Relaxed structures from a DFT study of HCHO adsorbed on Si-terminated tetragonal WSi2(112)

They can include metastable forms and reference structures, such as a clean host or a free molecule. Learned potentials proposed many of the starting structures, and made any amorphous part.

A slab (CH2OSi60W24), relaxed in rev-vdW-DF2 with the first 48 atoms held:
88
Lattice="12.8777 0 0 -3.2607 9.6582 0 0 0 25" pbc="T T F"
Si 3.079 3.092 6
Si 9.518 3.092 6
Si -0.154 6.311 6
Si 6.285 6.311 6
Si 3.051 9.531 6
Si 9.49 9.531 6
Si 5.51 2.3 6.67
Si 11.949 2.3 6.67
Si 2.276 5.519 6.67
Si 8.715 5.519 6.67
Si -0.957 8.739 6.67
Si 5.482 8.739 6.67
W 1.479 1.485 7.322
W 7.918 1.485 7.322
W 4.685 4.705 7.322
W 11.124 4.705 7.322
W 1.451 7.924 7.322
W 7.89 7.924 7.322
Si 3.887 0.671 7.973
Si 10.326 0.671 7.973
Si 0.654 3.89 7.973
Si 7.093 3.89 7.973
Si 3.86 7.109 7.973
Si 10.299 7.109 7.973
Si 3.085 3.098 8.643
Si 9.524 3.098 8.643
Si -0.148 6.317 8.643
Si 6.29 6.317 8.643
Si 3.057 9.537 8.643
Si 9.496 9.537 8.643
W 5.493 2.283 9.294
W 11.932 2.283 9.294
W 2.26 5.503 9.294
W 8.699 5.503 9.294
W -0.973 8.722 9.294
W 5.465 8.722 9.294
Si 1.462 1.468 9.946
Si 7.901 1.468 9.946
Si 4.668 4.688 9.946
Si 11.107 4.688 9.946
Si 1.435 7.907 9.946
Si 7.874 7.907 9.946
Si 3.893 0.676 10.616
Si 10.332 0.676 10.616
Si 0.66 3.896 10.616
Si 7.099 3.896 10.616
Si 3.866 7.115 10.616
Si 10.304 7.115 10.616
W 3.082 3.086 11.267
W 9.514 3.1 11.294
W -0.162 6.309 11.27
W 6.28 6.306 11.271
W 3.041 9.526 11.274
W 9.503 9.542 11.313
Si 5.5 2.299 11.883
Si 11.951 2.278 11.901
Si 2.277 5.514 11.876
Si 8.705 5.514 11.881
Si -0.975 8.74 11.881
Si 5.468 8.728 11.873
Si 1.486 1.505 12.668
Si 11.098 4.707 12.71
Si 1.434 7.881 12.749
Si 7.838 7.885 12.707
Si 7.892 1.459 12.762
Si 4.668 4.675 12.769
W 3.914 0.697 13.18
W 10.352 0.683 13.159
W 0.671 3.921 13.164
W 7.125 3.916 13.19
W 3.884 7.14 13.189
W 10.328 7.157 13.2
Si 3.052 3.045 13.88
Si 9.498 3.075 13.912
Si -0.15 6.244 13.891
Si 6.269 6.31 13.895
Si 3.038 9.513 13.884
Si 9.29 9.367 14.045
Si 5.612 2.292 14.4
Si 2.403 5.459 14.371
Si 8.709 5.621 14.387
Si -0.711 8.603 14.356
Si 5.528 8.807 14.378
Si 11.835 2.498 14.458
O 0.198 0.364 15.527
C -0.443 1.555 16.041
H 0.32 2.134 16.584
H 11.619 1.273 16.727

A slab (CH2OSi60W24), relaxed in rev-vdW-DF2 with the first 48 atoms held:
88
Lattice="12.8777 0 0 -3.2607 9.6582 0 0 0 25" pbc="T T F"
Si 3.079 3.092 6
Si 9.518 3.092 6
Si -0.154 6.311 6
Si 6.285 6.311 6
Si 3.051 9.531 6
Si 9.49 9.531 6
Si 5.51 2.3 6.67
Si 11.949 2.3 6.67
Si 2.276 5.519 6.67
Si 8.715 5.519 6.67
Si -0.957 8.739 6.67
Si 5.482 8.739 6.67
W 1.479 1.485 7.322
W 7.918 1.485 7.322
W 4.685 4.705 7.322
W 11.124 4.705 7.322
W 1.451 7.924 7.322
W 7.89 7.924 7.322
Si 3.887 0.671 7.973
Si 10.326 0.671 7.973
Si 0.654 3.89 7.973
Si 7.093 3.89 7.973
Si 3.86 7.109 7.973
Si 10.299 7.109 7.973
Si 3.085 3.098 8.643
Si 9.524 3.098 8.643
Si -0.148 6.317 8.643
Si 6.29 6.317 8.643
Si 3.057 9.537 8.643
Si 9.496 9.537 8.643
W 5.493 2.283 9.294
W 11.932 2.283 9.294
W 2.26 5.503 9.294
W 8.699 5.503 9.294
W -0.973 8.722 9.294
W 5.465 8.722 9.294
Si 1.462 1.468 9.946
Si 7.901 1.468 9.946
Si 4.668 4.688 9.946
Si 11.107 4.688 9.946
Si 1.435 7.907 9.946
Si 7.874 7.907 9.946
Si 3.893 0.676 10.616
Si 10.332 0.676 10.616
Si 0.66 3.896 10.616
Si 7.099 3.896 10.616
Si 3.866 7.115 10.616
Si 10.304 7.115 10.616
W 3.074 3.094 11.271
W 9.51 3.087 11.269
W -0.147 6.303 11.291
W 6.276 6.311 11.271
W 3.05 9.521 11.269
W 9.504 9.546 11.329
Si 5.507 2.297 11.876
Si 11.951 2.288 11.88
Si 2.274 5.51 11.88
Si 8.7 5.513 11.876
Si -0.976 8.745 11.886
Si 5.482 8.726 11.882
Si 1.488 1.49 12.697
Si 7.891 1.461 12.749
Si 11.076 4.69 12.736
Si 1.447 7.896 12.731
Si 7.85 7.899 12.75
Si 4.66 4.683 12.751
W 10.321 7.124 13.149
W 3.925 0.691 13.165
W 10.373 0.7 13.189
W 0.681 3.923 13.185
W 7.119 3.917 13.186
W 3.885 7.139 13.185
Si 3.049 3.059 13.882
Si 9.446 3.107 13.878
Si -0.179 6.274 13.907
Si 6.245 6.32 13.893
Si 3.01 9.526 13.884
Si 9.397 9.395 14.006
Si 11.773 2.579 14.348
Si 5.476 2.407 14.374
Si 2.352 5.537 14.388
Si 8.643 5.724 14.375
Si -0.734 8.617 14.442
Si 5.404 8.937 14.389
C 0.635 0.095 15.754
H 0.796 1.172 15.927
O -1.402 9.035 15.928
H 9.507 9.377 16.48

A slab (CH2OSi60W24), relaxed in rev-vdW-DF2 with the first 48 atoms held:
88
Lattice="12.8777 0 0 -3.2607 9.6582 0 0 0 25" pbc="T T F"
Si 3.079 3.092 6
Si 9.518 3.092 6
Si -0.154 6.311 6
Si 6.285 6.311 6
Si 3.051 9.531 6
Si 9.49 9.531 6
Si 5.51 2.3 6.67
Si 11.949 2.3 6.67
Si 2.276 5.519 6.67
Si 8.715 5.519 6.67
Si -0.957 8.739 6.67
Si 5.482 8.739 6.67
W 1.479 1.485 7.322
W 7.918 1.485 7.322
W 4.685 4.705 7.322
W 11.124 4.705 7.322
W 1.451 7.924 7.322
W 7.89 7.924 7.322
Si 3.887 0.671 7.973
Si 10.326 0.671 7.973
Si 0.654 3.89 7.973
Si 7.093 3.89 7.973
Si 3.86 7.109 7.973
Si 10.299 7.109 7.973
Si 3.085 3.098 8.643
Si 9.524 3.098 8.643
Si -0.148 6.317 8.643
Si 6.29 6.317 8.643
Si 3.057 9.537 8.643
Si 9.496 9.537 8.643
W 5.493 2.283 9.294
W 11.932 2.283 9.294
W 2.26 5.503 9.294
W 8.699 5.503 9.294
W -0.973 8.722 9.294
W 5.465 8.722 9.294
Si 1.462 1.468 9.946
Si 7.901 1.468 9.946
Si 4.668 4.688 9.946
Si 11.107 4.688 9.946
Si 1.435 7.907 9.946
Si 7.874 7.907 9.946
Si 3.893 0.676 10.616
Si 10.332 0.676 10.616
Si 0.66 3.896 10.616
Si 7.099 3.896 10.616
Si 3.866 7.115 10.616
Si 10.304 7.115 10.616
W 3.065 3.093 11.269
W 9.521 3.087 11.273
W -0.156 6.302 11.286
W 6.28 6.31 11.27
W 3.046 9.527 11.271
W 9.485 9.532 11.271
Si 5.504 2.299 11.879
Si 11.966 2.293 11.861
Si 2.272 5.499 11.884
Si 8.72 5.514 11.875
Si -0.965 8.742 11.88
Si 5.484 8.731 11.871
Si 7.874 1.469 12.748
Si 1.417 7.93 12.734
Si 1.43 1.479 12.812
Si 4.656 4.705 12.763
Si 11.093 4.685 12.798
Si 7.853 7.906 12.757
W 3.92 0.703 13.177
W 10.355 0.694 13.171
W 7.121 3.922 13.173
W 10.331 7.14 13.178
W 3.904 7.155 13.173
W 0.689 3.912 13.281
Si 3.069 3.114 13.859
Si 9.427 3.099 13.875
Si -0.211 6.33 13.897
Si 6.242 6.321 13.889
Si 3.004 9.544 13.89
Si 9.426 9.53 13.892
Si 5.431 2.501 14.394
Si 11.728 2.532 14.394
Si 8.623 5.734 14.376
Si 2.162 5.854 14.365
Si -1.082 8.992 14.382
Si 5.389 8.969 14.36
C 0.445 3.536 15.643
O -0.753 2.744 15.977
H 1.313 2.977 16.017
H 0.369 4.493 16.18

A slab (CH2OSi60W24), relaxed in rev-vdW-DF2 with the first 48 atoms held:
88
Lattice="12.8777 0 0 -3.2607 9.6582 0 0 0 25" pbc="T T F"
Si 3.079 3.092 6
Si 9.518 3.092 6
Si -0.154 6.311 6
Si 6.285 6.311 6
Si 3.051 9.531 6
Si 9.49 9.531 6
Si 5.51 2.3 6.67
Si 11.949 2.3 6.67
Si 2.276 5.519 6.67
Si 8.715 5.519 6.67
Si -0.957 8.739 6.67
Si 5.482 8.739 6.67
W 1.479 1.485 7.322
W 7.918 1.485 7.322
W 4.685 4.705 7.322
W 11.124 4.705 7.322
W 1.451 7.924 7.322
W 7.89 7.924 7.322
Si 3.887 0.671 7.973
Si 10.326 0.671 7.973
Si 0.654 3.89 7.973
Si 7.093 3.89 7.973
Si 3.86 7.109 7.973
Si 10.299 7.109 7.973
Si 3.085 3.098 8.643
Si 9.524 3.098 8.643
Si -0.148 6.317 8.643
Si 6.29 6.317 8.643
Si 3.057 9.537 8.643
Si 9.496 9.537 8.643
W 5.493 2.283 9.294
W 11.932 2.283 9.294
W 2.26 5.503 9.294
W 8.699 5.503 9.294
W -0.973 8.722 9.294
W 5.465 8.722 9.294
Si 1.462 1.468 9.946
Si 7.901 1.468 9.946
Si 4.668 4.688 9.946
Si 11.107 4.688 9.946
Si 1.435 7.907 9.946
Si 7.874 7.907 9.946
Si 3.893 0.676 10.616
Si 10.332 0.676 10.616
Si 0.66 3.896 10.616
Si 7.099 3.896 10.616
Si 3.866 7.115 10.616
Si 10.304 7.115 10.616
W 3.082 3.083 11.297
W 9.52 3.085 11.26
W -0.153 6.311 11.264
W 6.282 6.316 11.275
W 3.052 9.54 11.293
W 9.487 9.53 11.274
Si 11.942 2.293 11.88
Si 2.28 5.52 11.905
Si 8.715 5.524 11.876
Si -0.953 8.733 11.885
Si 5.479 8.732 11.878
Si 5.474 2.312 11.953
Si 7.95 1.47 12.643
Si 1.443 1.458 12.729
Si 1.42 7.919 12.706
Si 4.689 4.701 12.824
Si 11.082 4.68 12.757
Si 7.881 7.897 12.761
W 3.906 0.66 13.19
W 10.356 0.707 13.19
W 0.637 3.921 13.157
W 7.151 3.922 13.171
W 10.332 7.13 13.172
W 3.885 7.176 13.176
Si 9.504 3.067 13.881
Si 2.954 3.404 13.896
Si -0.164 6.296 13.869
Si 6.292 6.274 13.901
Si 3.017 9.482 13.909
Si 9.494 9.526 13.884
Si 11.941 2.408 14.402
Si 8.831 5.515 14.383
Si -0.95 8.75 14.414
Si 5.638 8.677 14.376
Si 6.052 2.114 14.487
Si 2.218 5.727 14.485
O 3.455 2.09 14.918
C 4.631 2.256 15.787
H 4.562 3.226 16.306
H 4.597 1.433 16.517
